Relaxed structures from a DFT study of these cases:
- the reaction Hf(acnac)2* + Hacnac(g) → Hf(acnac)3* + H* (on O) (acnac = 4-iminopent-2-en-2-olate) at a top Hf atom (originally bonded to 5 O) on bare amorphous HfO2
- a top Hf atom (originally bonded to 5 O) carrying 2 acnac (the surface has 2 H on its O atoms; acnac = 4-iminopent-2-en-2-olate) on bare amorphous HfO2
- a top Hf atom (originally bonded to 5 O) carrying 3 acnac (the surface has 3 H on its O atoms; acnac = 4-iminopent-2-en-2-olate) on bare amorphous HfO2

They can include metastable forms and reference structures, such as a clean host or a free molecule. Learned potentials proposed many of the starting structures, and made any amorphous part.

A slab (C15H33Hf28N3O62), relaxed in r2SCAN+rVV10 with the first 49 atoms held:
141
Lattice="11.0452 0 0 -0.3012 10.8186 0 0 0 30" pbc="T T F"
H 3.936 6.808 6
O 4.147 7.473 6.655
H 0.503 1.544 7.021
H 2.618 3.776 7.005
O 1.034 0.885 7.479
O 1.971 3.436 7.627
H 6.892 8.544 7.691
O 1.544 9.102 7.87
O 9.528 8.735 8.066
Hf 3.057 7.979 8.209
H 4.377 10.627 8.22
O 2.018 6.307 8.3
O 4.565 9.685 8.312
O 6.901 8.257 8.61
Hf -0.088 9.996 8.559
O 10.165 4.413 8.75
Hf 2.333 1.742 8.914
O 4.261 1.958 8.916
Hf 1.026 4.792 8.981
H 6.879 6.044 8.958
O 9.872 0.572 9.287
O 6.962 5.309 9.578
O 7.571 2.533 9.751
Hf 8.725 8.243 9.782
O 1.72 0.124 9.932
Hf 5.617 9.168 10.042
O 1.548 3.061 10.13
Hf 8.717 4.309 10.109
O 3.958 7.954 10.117
Hf 5.618 2.347 10.356
O 9.403 6.454 10.389
O 10.53 9.066 10.431
O 5.564 0.263 10.567
Hf 8.797 1.012 10.78
O 7.66 9.826 10.836
O 0.983 5.385 10.872
O 5.046 4.194 10.951
O 6.887 7.56 10.973
O 9.74 2.813 11.216
Hf 6.206 5.764 11.69
O 1.466 8.172 11.661
Hf 0.733 10.249 11.7
Hf -0.152 6.857 11.828
Hf 0.517 3.438 11.92
O 7.726 4.499 11.956
O 4.279 2.079 12.061
O 6.846 1.814 12.203
Hf 3.387 7.977 12.179
O 5.192 9.052 12.168
O 9.962 0.202 12.274
O 1.022 1.485 12.362
O 4.167 6.135 12.382
Hf 5.161 0.304 12.65
O 10.324 5.024 12.596
O 2.829 10.174 12.582
O 9.348 8.15 12.737
Hf 7.358 8.717 12.737
Hf 3.983 3.94 12.756
O 2.043 4.141 13.215
O 6.743 6.88 13.412
Hf 7.464 3.123 13.62
O 6.669 10.458 13.573
O 5.743 4.389 13.721
O 0.471 9.911 13.709
O 0.277 6.956 13.869
Hf 10.784 1.072 13.999
O -0.026 3.127 14.192
O 8.791 1.689 14.338
O 3.168 8.232 14.285
O 4.449 0.293 14.547
O 3.813 2.97 14.614
Hf 10.447 5.229 14.608
O 8.424 4.714 14.684
Hf 10.185 8.518 14.685
Hf 2.285 10.176 14.738
H 3.044 7.478 14.872
O 7.947 8.669 14.882
O 1.604 1.186 15.09
O 6.355 2.306 15.173
Hf 1.903 3.267 15.187
Hf 7.532 6.465 15.184
Hf 7.738 10.799 15.21
O 9.706 10.468 15.394
O 9.51 6.808 15.703
Hf 5.05 4.04 15.898
O 0.801 4.867 15.948
O 0.934 8.91 15.883
Hf 5.203 0.971 16.29
O 6.197 5.663 16.322
O 3.206 4.637 16.371
H 1.14 8.225 16.543
O 3.27 10.446 16.71
O 6.832 0.009 16.758
O 4.9 2.609 17.318
H 0.596 10.689 17.373
H 2.857 10.077 17.498
N 1.621 2.78 17.572
H 10.597 6.811 17.648
H 8.073 4.703 17.742
C 10.324 2.285 17.849
H 2.519 2.352 17.792
C 0.625 1.93 17.859
Hf 1.742 5.102 17.881
N 0.52 6.998 17.894
H 9.599 1.486 17.95
H 7.798 2.966 18.002
C 9.873 3.593 18.076
O 3.119 6.763 18.075
C 0.957 0.53 18.244
O 10.633 4.588 18.224
H 4.937 8.663 18.242
C 8.406 3.823 18.295
H 4.059 3.611 18.554
H 9.789 8.92 18.641
H 1.964 0.479 18.658
C 3.08 7.798 18.821
C 0.632 7.916 18.831
H 0.252 0.168 18.985
N 3.439 4.221 19.09
C 4.411 8.401 19.164
C 1.89 8.361 19.286
H 8.238 4.032 19.355
C 10.417 8.476 19.419
H 5.018 7.649 19.673
H 4.32 9.284 19.796
H 5.677 3.278 19.863
H 9.856 7.644 19.856
O 1.277 5.425 19.963
H 1.933 9.163 20.009
H 10.603 9.217 20.194
C 3.919 4.45 20.283
C 5.261 3.885 20.665
H 5.955 4.702 20.882
C 1.915 5.593 21.062
C 3.224 5.203 21.257
H 5.184 3.284 21.574
H 0.807 7.223 21.857
H 3.687 5.362 22.222
C 1.125 6.226 22.171
H 0.22 5.641 22.348
H 1.694 6.305 23.096
